Relaxed surfaces of InSn4 (P6/mmm)

Miller indices refer to the conventional cell with roughly a = 3.2 Å, c = 15.0 Å. A slab's termination, or an adsorbate's site, needn't be the most stable one. Unless it was free, the lattice is the bulk crystal's, which may come from another functional.

A (10-10) slab (6 In and 24 Sn atoms), relaxed in PBEsol with the first 10 atoms held:
30
Lattice="3.2014 0 0 0 14.9976 0 0 0 28.2026" pbc="T T F"
In 0 0 12.715
Sn 0 3 12.715
Sn 0 5.996 12.715
Sn 0 9.001 12.715
Sn 0 11.998 12.715
In 1.601 0 15.488
Sn 1.601 3 15.488
Sn 1.601 5.996 15.488
Sn 1.601 9.001 15.488
Sn 1.601 11.998 15.488
Sn 0 2.991 7.133
Sn 0 12.006 7.133
Sn 0 5.987 7.19
Sn 0 9.01 7.19
In 0 0 7.387
Sn 1.601 2.99 9.827
Sn 1.601 12.008 9.827
Sn 1.601 5.995 9.883
Sn 1.601 9.003 9.883
In 1.601 0 10.084
In 0 0 18.119
Sn 0 5.995 18.32
Sn 0 9.003 18.32
Sn 0 2.99 18.376
Sn 0 12.008 18.376
In 1.601 0 20.816
Sn 1.601 5.987 21.013
Sn 1.601 9.01 21.013
Sn 1.601 2.991 21.069
Sn 1.601 12.006 21.069

A (0001) slab (1 In and 4 Sn atoms), relaxed in PBEsol with the first atom held:
5
Lattice="3.2014 0 0 -1.6007 2.7725 0 0 0 26.3379" pbc="T T F"
Sn 0 0 13.166
In 0 0 7.156
Sn 0 0 10.16
Sn 0 0 16.156
Sn 0 0 19.149

A (11-20) slab (7 In and 28 Sn atoms), relaxed in PBEsol with the first 15 atoms held:
35
Lattice="5.5451 0 0 0 14.9976 0 0 0 23.9443" pbc="T T F"
In 0 0 10.371
Sn 0 3 10.371
Sn 0 5.996 10.371
Sn 0 9.001 10.371
Sn 0 11.998 10.371
In 2.773 0 11.972
Sn 2.773 3 11.972
Sn 2.773 5.996 11.972
Sn 2.773 9.001 11.972
Sn 2.773 11.998 11.972
In 0 0 13.573
Sn 0 3 13.573
Sn 0 5.996 13.573
Sn 0 9.001 13.573
Sn 0 11.998 13.573
Sn 0 2.997 7.333
Sn 0 12.001 7.333
In 0 0 7.358
Sn 0 6.002 7.354
Sn 0 8.996 7.354
Sn 2.773 3.006 8.642
Sn 2.773 11.992 8.642
Sn 2.773 6.014 8.709
Sn 2.773 8.983 8.709
In 2.773 0 8.862
In 2.773 0 15.082
Sn 2.773 6.014 15.235
Sn 2.773 8.983 15.235
Sn 2.773 3.006 15.303
Sn 2.773 11.992 15.303
In 0 0 16.586
Sn 0 2.997 16.611
Sn 0 6.002 16.591
Sn 0 8.996 16.591
Sn 0 12.001 16.611

A (20-21) slab (8 In and 32 Sn atoms), relaxed in PBEsol with the first 16 atoms held:
40
Lattice="3.2014 0 0 1.6007 30.123 0 0 0 25.1072" pbc="T T F"
Sn 1.601 17.666 10.483
Sn 1.601 20.65 10.759
Sn 1.601 23.642 11.035
Sn 1.601 26.626 11.311
In 1.601 29.613 11.587
Sn 3.201 2.477 11.863
Sn 3.201 5.461 12.139
Sn 3.201 8.453 12.416
Sn 3.201 11.437 12.692
In 3.201 14.424 12.968
Sn 3.201 17.411 13.244
Sn 3.201 20.394 13.52
Sn 3.201 23.387 13.796
Sn 3.201 26.37 14.072
In 3.201 29.357 14.348
Sn 1.601 2.221 14.624
Sn 3.203 11.941 6.843
In 3.203 14.755 7.693
Sn 3.203 17.79 7.789
Sn 3.198 20.809 8.085
Sn 3.204 23.822 8.356
Sn 3.204 26.836 8.604
In 3.199 29.851 8.903
Sn 1.599 2.758 9.163
Sn 1.597 5.757 9.491
Sn 1.6 11.757 9.502
Sn 1.604 8.747 9.738
In 1.602 14.666 10.366
Sn 1.599 5.199 14.939
Sn 1.605 11.189 15.338
Sn 1.608 8.205 15.381
In 1.603 14.164 15.642
Sn 1.599 17.172 15.954
Sn 1.597 20.169 16.193
Sn 1.603 23.167 16.474
Sn 1.602 26.162 16.771
In 1.603 29.172 17.04
Sn 3.197 2.071 17.341
Sn 3.202 5.053 17.573
Sn 3.208 7.977 18.029

A (21-30) slab (10 In and 40 Sn atoms), relaxed in PBEsol with the first 20 atoms held:
50
Lattice="8.4702 0 0 0 14.9976 0 0 0 23.7712" pbc="T T F"
In 7.865 0 10.314
Sn 7.865 3 10.314
Sn 7.865 5.996 10.314
Sn 7.865 9.001 10.314
Sn 7.865 11.998 10.314
In 4.84 0 11.362
Sn 4.84 3 11.362
Sn 4.84 5.996 11.362
Sn 4.84 9.001 11.362
Sn 4.84 11.998 11.362
In 1.815 0 12.41
Sn 1.815 3 12.41
Sn 1.815 5.996 12.41
Sn 1.815 9.001 12.41
Sn 1.815 11.998 12.41
In 7.26 0 13.457
Sn 7.26 3 13.457
Sn 7.26 5.996 13.457
Sn 7.26 9.001 13.457
Sn 7.26 11.998 13.457
Sn 8.402 3.006 7.305
Sn 8.402 11.992 7.305
In 8.39 0 7.356
Sn 8.419 6.011 7.353
Sn 8.419 8.986 7.353
Sn 5.475 3.018 8.214
Sn 5.435 6.008 8.242
Sn 5.435 8.989 8.242
Sn 5.475 11.979 8.214
In 5.396 0 8.333
Sn 2.405 3.004 9.134
Sn 2.405 11.994 9.134
Sn 2.445 6.006 9.173
Sn 2.445 8.992 9.173
In 2.403 0 9.307
In 4.252 0 14.464
Sn 4.251 3.004 14.637
Sn 4.21 6.006 14.598
Sn 4.21 8.992 14.598
Sn 4.251 11.994 14.637
In 1.259 0 15.438
Sn 1.22 6.008 15.529
Sn 1.22 8.989 15.529
Sn 1.18 3.018 15.557
Sn 1.18 11.979 15.557
In 6.735 0 16.416
Sn 6.707 6.011 16.418
Sn 6.707 8.986 16.418
Sn 6.724 3.006 16.467
Sn 6.724 11.992 16.467
